Relaxed structures: amorphous B32Cu31Zr19Ir18

A learned potential made each cell by melting and quenching, and DFT then relaxed it at 0 K.

A cell of the glass, with its volume free (B31Cu31Ir18Zr19), relaxed in r2SCAN:
99
Lattice="10.8098 0 0 0 10.8098 0 0 0 10.8098" pbc="T T T"
Zr 6.094 6.438 0.02
Cu 4.244 1.508 0.211
Cu 8.118 4.37 0.291
Cu 10.251 0.239 0.636
B 7.784 0.325 0.55
B 0.369 8.769 0.834
Ir 7.078 9.015 0.779
B 1.266 3.332 0.892
Cu 5.887 3.47 0.893
B 1.28 5.046 0.946
Ir 3.753 7.353 0.947
Cu 4.361 9.843 1.11
Cu 10.232 4.312 1.436
B 2.36 6.087 1.604
Ir 0.327 6.848 1.843
Cu 2.61 1.906 1.86
B 7.506 7.163 1.987
B 8.317 10.554 2.049
Zr 8.38 2.246 2.081
B 4.308 3.152 2.104
Zr 5.853 0.851 2.242
Cu 0.244 2.103 2.25
Ir 1.845 9.134 2.347
Cu 7.141 5.095 2.415
B 1.267 0.366 2.469
Cu 5.59 7.024 2.63
Cu 9.083 8.377 2.565
B 3.89 8.658 2.842
B 6.215 3.229 2.957
Cu 3.52 0.019 3.248
Zr 1.831 4.234 3.206
Cu 9.345 5.716 3.35
Ir 10.109 10.671 3.287
B 9.994 3.695 3.435
Cu 3.005 6.831 3.428
Cu 7.098 9.49 3.431
Ir 4.255 2.73 4.072
B 1.328 10.303 4.092
Cu 7.509 7.078 4.178
B 6.353 2.204 4.338
Cu 2.028 1.564 4.448
Zr 0.375 7.946 4.359
Ir 8.098 3.507 4.592
Cu 10.513 2.18 4.736
Ir 5.089 8.304 4.657
Zr 5.56 5.005 4.823
B 1.703 5.922 4.87
Ir 5.561 0.285 4.983
Zr 8.303 0.655 5.11
Cu 8.92 8.953 5.152
B 6.729 9.297 5.557
Zr 10.529 4.683 5.672
Zr 3.116 9.775 5.714
Cu 3.329 6.798 5.781
Cu 2.847 4.369 5.869
Ir 0.409 10.721 5.933
Cu 8.887 6.811 6.219
B 8.891 2.68 6.494
Cu 1.105 6.718 6.704
B 10.061 1.501 6.91
Zr 6.149 2.341 6.895
B 4.466 5.415 6.909
B 6.571 10.729 6.898
B 4.855 0.095 7.116
Cu 8.01 4.479 7.07
Zr 1.659 2.297 7.296
B 6.069 5.26 7.291
Zr 5.228 7.887 7.352
Ir 7.694 9.078 7.479
B 0.853 4.564 7.73
B 1.762 10.403 7.732
Zr 10.403 8.705 7.772
Cu 8.279 0.832 7.88
Cu 4.141 3.687 8.013
Ir 2.494 8.324 8.036
Cu 2.757 5.64 8.135
B 3.812 9.98 8.143
Ir 10.103 5.877 8.354
Ir 7.385 6.57 8.427
Ir 3.689 1.251 8.562
Ir 0.039 0.406 8.739
B 4.953 5.675 8.666
Zr 9.615 2.942 8.987
Cu 6.426 4.202 9.182
B 8.492 5.128 9.333
B 5.276 2.429 9.436
B 7.091 8.395 9.446
Zr 6.079 10.666 9.373
B 3.912 6.713 9.558
Ir 1.031 4.301 9.757
Cu 4.453 8.707 9.798
Cu 8.726 9.984 9.772
Zr 1.455 7.042 10.111
Ir 7.304 1.993 10.171
B 10.68 9.281 10.151
Cu 1.651 1.935 10.257
Zr 2.192 10.223 10.321
Zr 3.515 4.332 10.768
Zr 9.206 7.352 10.759

A cell of the glass, with its volume free (B33Cu31Ir18Zr19), relaxed in r2SCAN:
101
Lattice="10.8126 0 0 0 10.8126 0 0 0 10.8126" pbc="T T T"
Zr 8.959 9.59 0.234
Ir 10.097 4.394 0.357
Zr 1.028 6.522 0.565
B 0.716 9.029 0.609
B 5.51 9.455 0.65
Cu 8.863 6.631 0.777
Zr 6.058 6.895 0.781
Cu 3.488 0.815 0.865
Zr 6.164 2.738 1.118
B 3.871 4.882 1.115
B 8.045 1.019 1.239
B 6.519 0.147 1.26
B 8.055 4.655 1.5
B 4.449 8.736 1.799
Cu 2.434 9.527 1.82
B 0.519 3.634 1.865
Ir 3.451 6.853 1.88
Cu 0.415 10.722 1.949
B 9.318 0.439 2.071
Cu 1.675 1.856 2.153
B 8.435 7.944 2.215
Ir 10.531 8.161 2.33
Cu 9.477 2.602 2.38
Ir 6.692 9.127 2.431
Ir 2.298 4.453 2.549
B 8.75 9.633 2.632
Cu 4.697 10.768 2.798
Cu 3.988 2.297 2.908
Cu 4.973 4.827 2.947
Cu 7.36 6.432 3.058
Zr 9.995 5.389 3.235
B 1.765 6.389 3.206
Ir 7.404 3.861 3.391
Zr 7.316 0.997 3.546
B 9.66 10.581 3.605
Cu 5.254 7.587 3.859
Cu 2.801 8.469 3.864
Cu 2.571 0.279 4.011
Cu 0.551 3.024 4.041
Cu 0.59 9.674 4.275
B 8.995 2.855 4.426
B 5.596 3.134 4.361
Cu 3.392 6.225 4.682
Cu 3.332 3.66 4.804
Ir 0.742 7.163 4.771
Zr 8.456 8.703 4.855
Cu 4.598 9.63 5.014
B 8.472 4.539 5.175
Zr 6.205 5.453 5.344
Ir 4.712 1.39 5.38
Zr 9.925 0.785 5.724
Cu 6.754 10.606 5.768
Cu 1.753 1.842 5.895
B 5.006 3.459 6.001
Zr 1.292 4.825 6.029
Ir 9.332 6.392 6.034
B 1.332 10.529 5.977
B 3.041 0.159 6.09
Ir 9.93 3.438 6.242
Zr 7.228 2.462 6.328
Ir 4.995 7.582 6.675
Zr 2.431 8.294 6.69
Ir 10.516 9.001 6.775
B 8.144 4.771 6.867
Cu 3.971 5.11 6.888
B 0.426 6.951 6.912
B 6.853 8.835 6.873
B 8.479 8.254 7.39
Cu 7.29 6.563 7.53
Zr 4.878 10.372 7.633
B 9.391 1.836 7.814
Cu 6.22 4.319 7.908
Zr 3.885 2.47 7.993
Ir 2.19 10.655 8.072
B 3.705 6.741 8.214
Ir 0.647 2.348 8.271
Zr 7.834 10.61 8.274
B 1.91 3.954 8.393
B 6.058 8.404 8.377
Ir 1.65 6.08 8.5
Cu 10.441 0.013 8.625
Cu 8.931 3.691 8.599
B 9.474 8.874 8.716
Zr 9.739 6.329 8.809
B 3.358 4.655 8.851
Cu 5.557 6.461 9.041
Cu 6.811 2.298 9.172
B 0.373 4.257 9.346
Ir 0.665 8.58 9.473
B 3.341 0.588 9.619
Cu 7.688 7.831 9.572
B 6.016 9.103 9.872
Zr 3.528 8.828 10.131
Cu 5.403 0.433 10.185
Ir 4.935 4.205 10.208
Cu 3.499 6.225 10.276
Ir 7.454 4.809 10.36
Cu 1.367 0.233 10.514
Zr 9.781 1.844 10.527
B 7.43 0.814 10.565
Zr 2.293 3.2 10.721

A cell of the glass, with its volume free (B31Cu31Ir18Zr19), relaxed in r2SCAN:
99
Lattice="10.8529 0 0 0 10.8529 0 0 0 10.8529" pbc="T T T"
Ir 0.53 0.361 0.231
Zr 1.819 6.932 0.209
Cu 4.282 5.718 0.265
B 1.369 2.211 0.519
Ir 0.833 4.306 0.557
Cu 8.992 10.199 0.604
B 6.653 10.463 0.789
Cu 2.98 0.762 0.883
Zr 9.69 2.297 1.109
Ir 8.559 7.646 1.066
Cu 0.079 8.846 1.312
Zr 5.484 1.732 1.414
B 4.851 4.077 1.377
Cu 2.956 3.011 1.641
B 7.189 9.119 1.587
Cu 2.622 9.362 1.6
Cu 7.472 3.9 1.669
Cu 4.158 7.576 2.005
Cu 9.595 4.934 2.157
B 0.766 5.564 2.235
B 6.631 7.644 2.197
Ir 5.842 5.691 2.307
Cu 7.907 0.354 2.466
B 7.942 6.496 2.821
Cu 1.659 7.438 2.944
Cu 10.084 7.16 2.972
Zr 3.189 5.126 3.079
Zr 5.445 9.977 3.089
Ir 0.813 3.381 3.179
Cu 10.012 9.68 3.43
Cu 10.256 1.149 3.527
Cu 8.198 2.531 3.51
B 3.212 8.874 3.489
Cu 1.831 10.741 3.461
B 6.464 1.417 3.561
Cu 5.69 3.466 3.648
Cu 7.902 8.614 3.624
Cu 3.378 2.268 3.829
Cu 7.929 4.816 4.03
B 1.229 1.635 4.401
Zr 0.283 5.423 4.783
Zr 5.748 6.656 4.764
B 2.149 9.027 4.859
Cu 8.614 6.816 5.141
Ir 0.306 8.048 5.141
Ir 2.811 6.763 5.204
Zr 8.059 0.343 5.271
Ir 4.339 9.003 5.323
Ir 5.726 1.574 5.454
B 9.211 8.956 5.507
Zr 9.943 2.805 5.734
Zr 3.219 0.583 5.844
B 2.563 4.86 5.835
Ir 1.72 2.978 5.962
Cu 4.365 3.553 5.989
Ir 6.975 8.879 5.985
Zr 0.155 10.64 6.042
B 7.453 5.209 6.084
B 5.632 10.494 6.153
B 4.216 5.566 6.432
B 5.846 5.05 6.579
Cu 9.675 7.717 7.131
Ir 2.116 9.098 7.105
B 8.886 9.732 7.1
Ir 9.195 5.053 7.17
Cu 4.04 7.37 7.442
Zr 6.802 2.991 7.656
Zr 1.166 6.587 7.728
Ir 9.293 0.953 7.79
B 2.649 2.195 7.754
Cu 2.821 4.343 7.805
Zr 7.172 7.064 7.915
Cu 4.753 9.62 7.916
Cu 4.612 1.315 7.976
B 9.122 3.181 8.044
Cu 7.01 10.529 8.126
Ir 5.149 5.381 8.599
Zr 0.512 2.908 8.816
B 9.782 6.551 8.898
Zr 2.355 0.147 8.984
B 2.079 8.552 9.193
B 3.247 5.871 9.348
Zr 10.29 9.128 9.273
B 9.024 2.343 9.491
B 1.751 5.018 9.52
B 5.659 1.796 9.629
B 0.132 5.437 9.608
Cu 4.489 7.813 9.801
B 9.74 0.794 9.886
B 8.576 7.294 9.93
Zr 3.484 3.12 10.006
Zr 8.748 4.693 10.063
Cu 7.069 8.95 10.123
Ir 4.939 10.67 10.315
Ir 7.484 1.168 10.39
Ir 6.055 3.747 10.449
B 3.277 9.291 10.477
Cu 6.628 6.437 10.607
B 1.534 9.328 10.659

A cell of the glass, with its volume free (B33Cu31Ir18Zr19), relaxed in r2SCAN:
101
Lattice="10.8427 0 0 0 10.8427 0 0 0 10.8427" pbc="T T T"
Zr 2.375 1.59 0.227
Cu 6.982 7.134 0.246
Ir 9.323 8.588 0.204
B 4.276 3.652 0.43
B 1.55 10.028 0.408
Zr 2.507 5.409 0.616
B 9.102 6.553 0.587
Cu 6.355 2.88 0.724
Cu 5.354 5.536 0.808
Ir 4.908 0.094 0.876
Cu 7.05 9.404 1.311
B 0.099 9.673 1.292
Cu 7.664 5.004 1.437
Cu 0.821 3.325 1.488
Cu 9.148 0.006 1.786
Cu 8.642 2.742 1.849
Ir 10.096 5.235 1.788
Zr 3.924 8.554 1.751
B 4.201 4.265 2.014
Cu 6.859 0.996 2.198
Cu 4.28 2.215 2.226
Cu 0.303 1.189 2.352
B 2.059 2.16 2.72
B 1.064 5.036 2.671
Zr 9.53 7.904 2.735
B 6.418 5.902 2.79
B 5.759 10.075 2.808
Cu 2.893 0.263 2.868
Ir 4.386 6.109 3.128
Cu 6.499 7.851 3.165
Ir 0.598 9.708 3.33
Ir 2.588 3.981 3.47
Zr 6.113 3.615 3.7
Cu 2.161 7.626 3.741
Cu 8.446 1.433 3.838
Cu 7.651 9.907 3.775
Ir 8.15 5.629 3.94
Zr 10.287 3.494 4.022
Cu 0.128 6.087 4.079
B 10.27 0.508 4.191
Ir 5.251 0.743 4.252
B 9.678 9.576 4.585
B 3.454 0.069 4.876
B 4.133 4.918 5.035
B 3.524 6.536 5.007
Zr 4.725 8.789 5.031
Zr 1.598 1.563 5.321
Cu 5.929 6.099 5.302
B 9.882 1.643 5.512
Cu 4.012 2.934 5.51
Ir 0.184 8.044 5.524
B 6.048 2.153 5.638
Zr 8.131 7.856 5.624
Ir 8.1 3.2 5.672
B 2.476 7.538 5.906
Ir 2.194 9.715 5.9
B 7.698 5.277 6.036
Zr 1.808 4.838 6.099
Zr 7.673 0.53 6.336
Ir 9.765 5.642 6.289
Ir 10.44 10.603 6.296
Cu 10.73 2.94 6.919
Cu 4.047 6.318 6.979
Zr 4.393 0.734 7.12
B 5.925 9.517 7.098
B 9.881 7.823 7.236
Cu 6.09 7.491 7.339
Zr 5.849 3.949 7.359
Cu 3.682 8.648 7.602
Ir 2.446 2.651 7.967
Ir 8.662 4.127 8.128
Zr 1.203 7.303 8.092
Cu 7.778 9.139 8.051
B 8.023 2.129 8.183
B 6.399 10.668 8.221
B 6.438 1.504 8.335
Cu 9.821 1.116 8.397
Zr 1.686 10.603 8.501
Ir 0.401 4.863 8.588
Cu 3.06 5.068 8.63
Cu 10.073 9.391 8.653
Zr 8.63 6.704 8.854
B 3.684 7.012 9.015
B 0.735 2.025 9.128
Cu 5.458 6.124 9.216
B 7.012 2.757 9.402
B 3.946 0.438 9.646
Ir 4.82 2.336 9.587
Zr 5.281 9.105 9.676
B 1.384 3.493 9.92
B 3.128 3.615 10.002
Cu 7.076 4.671 10.035
B 7.57 8.864 10.085
Zr 7.628 0.485 10.236
Ir 2.5 8.216 10.282
Zr 9.759 3.276 10.367
B 0.451 8.974 10.367
Cu 10.638 0.429 10.587
Cu 0.181 6.698 10.588
B 4.335 7.084 10.673
B 3.12 10.222 10.697

A cell of the glass, with its volume free (B31Cu31Ir18Zr19), relaxed in r2SCAN:
99
Lattice="10.8222 0 0 0 10.8222 0 0 0 10.8222" pbc="T T T"
Zr 4.978 4.451 0.241
Cu 4.919 9.178 0.27
Zr 9.806 4.52 0.364
Cu 2.521 9.346 0.365
B 7.399 3.838 0.623
B 10.562 2.244 0.787
B 1.162 5.972 0.818
B 10.62 6.971 0.786
B 8.857 10.241 1.028
Cu 5.965 7.174 1.211
Zr 1.875 3.069 1.497
B 2.482 0.295 1.638
Zr 4.726 1.242 1.733
B 6.351 3.086 1.726
Ir 9.37 8.299 1.657
B 3.804 9.921 1.819
Cu 1.434 7.928 1.899
Ir 6.921 9.707 1.856
Zr 8.24 1.594 2.033
Cu 2.876 5.637 1.955
Zr 0.117 0.107 2.238
Cu 3.871 7.927 2.355
B 5.023 5.848 2.454
B 7.529 7.8 2.484
Zr 7.505 5.199 2.631
Cu 4.432 3.743 2.782
Ir 10.214 3.313 2.877
B 2.343 1.258 2.981
B 5.048 10.014 2.997
Zr 0.054 5.932 3.093
B 6.559 0.219 3.52
B 3.932 6.277 3.679
Cu 0.135 8.615 3.83
Ir 6.501 2.478 3.893
Cu 8.634 9.956 3.89
B 8.415 3.327 4.024
Zr 2.787 9.969 4.061
Ir 8.669 7.377 4.214
Cu 3.637 1.902 4.415
Ir 2.172 6.952 4.41
Zr 6.019 8.326 4.422
B 5.105 0.162 4.481
Ir 1.012 1.716 4.508
Ir 5.537 5.257 4.543
Cu 9.03 1.658 5.027
B 4.958 3.337 5.014
Ir 9.227 4.878 5.118
B 7.385 6.136 5.297
B 3.722 5.962 5.501
Zr 1.046 4.043 5.722
B 1.502 8.473 5.68
Zr 10.692 10.455 5.657
Ir 7.029 10.774 5.739
Cu 0.029 6.935 5.887
Cu 3.69 8.089 6.211
Cu 5.263 1.784 6.272
Cu 4.27 10.404 6.345
Zr 7.13 3.904 6.474
B 10.699 1.942 6.557
Ir 3.948 4.192 6.645
Cu 5.699 6.603 6.63
B 2.231 9.726 6.55
B 9.669 3.302 6.725
Zr 8.643 8.184 6.861
Zr 2.398 1.425 7.007
Cu 5.817 8.802 7.319
Zr 2.243 6.276 7.562
B 7.42 10.036 7.609
Cu 0.693 8.673 7.658
Zr 8.529 1.333 7.886
B 2.35 3.731 8.018
Ir 9.61 5.014 7.978
B 10.638 6.876 8.085
Ir 0.191 0.316 8.218
Cu 7.495 6.446 8.342
Ir 5.813 0.414 8.39
Cu 5.386 2.936 8.492
Cu 3.129 8.828 8.542
Cu 5.478 5.295 8.588
B 3.754 4.345 8.841
Zr 0.351 2.905 9.022
B 5.039 9.499 9.107
Cu 7.692 3.89 9.223
B 0.352 5.614 9.184
Cu 5.556 7.49 9.456
B 1.347 9.73 9.505
Cu 3.542 0.139 9.636
Cu 3.137 2.509 9.806
Cu 9.32 7.212 9.823
Ir 1.114 7.561 9.95
Zr 7.457 9.42 9.923
B 4.951 1.592 9.995
Ir 2.084 4.858 10.125
Cu 10.262 9.541 10.332
Cu 9.394 0.973 10.478
Ir 6.844 1.947 10.564
Cu 7.352 5.863 10.615
Ir 1.242 0.783 10.705
Cu 3.535 7.04 10.742

A cell of the glass, with its volume free (B33Cu31Ir18Zr19), relaxed in r2SCAN:
101
Lattice="10.8158 0 0 0 10.8158 0 0 0 10.8158" pbc="T T T"
Cu 0.802 5.753 0.061
Ir 9.373 4.417 0.223
Cu 4.601 7.151 0.267
Ir 9.179 7.234 0.314
Ir 8.072 9.866 0.463
Cu 5.343 2.611 0.625
Zr 3.31 4.482 0.635
B 4.802 0.522 0.797
B 6.834 0.963 1.022
B 7.877 5.678 0.985
Zr 0.71 8.869 0.95
Zr 2.29 1.194 1.083
B 10.108 2.504 1.322
Cu 5.897 5.225 1.29
B 5.97 10.244 1.464
Cu 2.366 6.833 1.641
Ir 0.893 3.826 1.717
Zr 6.74 7.9 1.784
B 4.346 6.27 2.108
B 9.253 8.378 2.098
Zr 7.671 3.316 2.155
Zr 3.72 9.314 2.183
Cu 10.538 0.631 2.272
B 7.416 0.004 2.378
B 8.986 10.045 2.514
Cu 5.519 1.377 2.732
Zr 10.233 6.141 2.664
B 2.503 3.652 2.996
B 1.722 10.519 3.097
B 1.383 7.609 3.242
Cu 7.369 5.856 3.325
Cu 1.401 1.931 3.474
Ir 9.808 2.724 3.543
Zr 4.809 4.189 3.627
Ir 10.814 9.208 3.578
Cu 3.481 0.764 3.84
Cu 2.406 5.727 3.75
Ir 6.026 9.828 3.762
Ir 4.637 7.288 3.853
B 8.979 4.644 4.077
Ir 8.356 8.354 4.066
B 6.501 7.695 4.524
Zr 8.67 0.399 4.573
Ir 2.447 8.835 4.622
Ir 6.768 2.391 4.772
B 7.374 4.431 4.806
Cu 2.827 3.054 5.007
Zr 0.548 4.321 5.12
Cu 0.543 7.059 5.078
B 6.307 0.298 5.391
B 8.709 3.45 5.393
B 3.922 5.967 5.367
B 10.197 2.308 5.623
Cu 6.05 5.834 5.566
Zr 1.396 0.449 5.663
Cu 4.361 10.158 5.702
Zr 8.719 6.333 5.835
B 1.008 8.8 6.344
Cu 9.774 9.303 6.27
Zr 4.67 1.815 6.356
Ir 4.51 7.793 6.546
Ir 4.148 4.471 6.737
Zr 6.906 9.201 6.721
B 2.668 9.303 6.825
B 0.463 2.524 6.91
Cu 9.955 0.924 7.047
Cu 7.379 1.114 6.969
B 10.727 5.856 7.092
B 10.683 7.595 7.059
Zr 6.816 3.863 7.328
Zr 2.226 6.793 7.279
Ir 9.646 3.851 7.369
Ir 2.309 2.613 7.704
Cu 6.569 6.696 7.751
Ir 3.586 0.165 8.168
Cu 8.776 7.999 8.309
B 3.311 8.801 8.359
B 8.447 1.99 8.49
B 2.998 4.496 8.531
Cu 0.93 4.719 8.497
Zr 0.903 9.728 8.589
Ir 8.756 10.561 8.724
Cu 8.552 5.633 8.872
Cu 5.289 8.607 8.973
Cu 4.583 3.003 9.095
Cu 4.754 5.605 9.077
Cu 0.032 7.086 9.09
B 8.588 3.538 9.259
Zr 6.221 0.608 9.426
B 7.249 9.111 9.36
B 2.449 1.443 9.466
B 2.472 5.735 9.497
Zr 0.108 2.389 9.594
Ir 2.514 7.713 9.999
B 9.735 9.062 9.985
Cu 6.746 4.168 10.096
Cu 6.786 6.775 10.09
B 4.003 1.175 10.209
Cu 3.738 9.87 10.449
Cu 10.375 0.197 10.739
Cu 8.387 1.894 10.696
